Relaxed crystal structures

LiTmO2 (I41/amd), relaxed in r2SCAN:
{"group": "I4_1/amd", "origin": 1, "cell": {"a": 4.363, "c": 10.095}, "sites": [["Tm", "4a", 0, 0, 0], ["Li", "4b", 0, 0, 0.5], ["O", "8e", 0, 0, 0.2235]]}

LiErO2 (I41/amd), relaxed in r2SCAN:
{"group": "I4_1/amd", "origin": 1, "cell": {"a": 4.386, "c": 10.19}, "sites": [["Er", "4a", 0, 0, 0], ["Li", "4b", 0, 0, 0.5], ["O", "8e", 0, 0, 0.2231]]}

LiErO2 (I41/amd), relaxed in HSE06:
{"group": "I4_1/amd", "origin": 1, "cell": {"a": 4.367, "c": 10.339}, "sites": [["Er", "4a", 0, 0, 0], ["Li", "4b", 0, 0, 0.5], ["O", "8e", 0, 0, 0.2203]]}

LiAg2AsO4 (P-42c), relaxed in r2SCAN:
{"group": "P-42c", "cell": {"a": 5.714, "c": 6.509}, "sites": [["Li", "2e", 0, 0, 0], ["As", "2b", 0.5, 0, 0.25], ["Ag", "4i", 0.2485, 0.5, 0.25], ["O", "8n", 0.156, 0.6855, 0.9032]]}

LiLuO2 (Pnma), relaxed in r2SCAN:
{"group": "Pnma", "cell": {"a": 10.929, "b": 3.296, "c": 5.238}, "sites": [["Li", "4c", 0.0698, 0.25, 0.0963], ["Lu", "4c", 0.3604, 0.25, 0.0481], ["O", "4c", 0.0251, 0.25, 0.7403], ["O", "4c", 0.2097, 0.25, 0.3156]]}

LiLuO2 (R-3m), relaxed in r2SCAN:
{"group": "R-3m", "cell": {"a": 3.274, "c": 15.003}, "sites": [["Lu", "3a", 0, 0, 0], ["Li", "3b", 0, 0, 0.5], ["O", "6c", 0, 0, 0.2547]]}
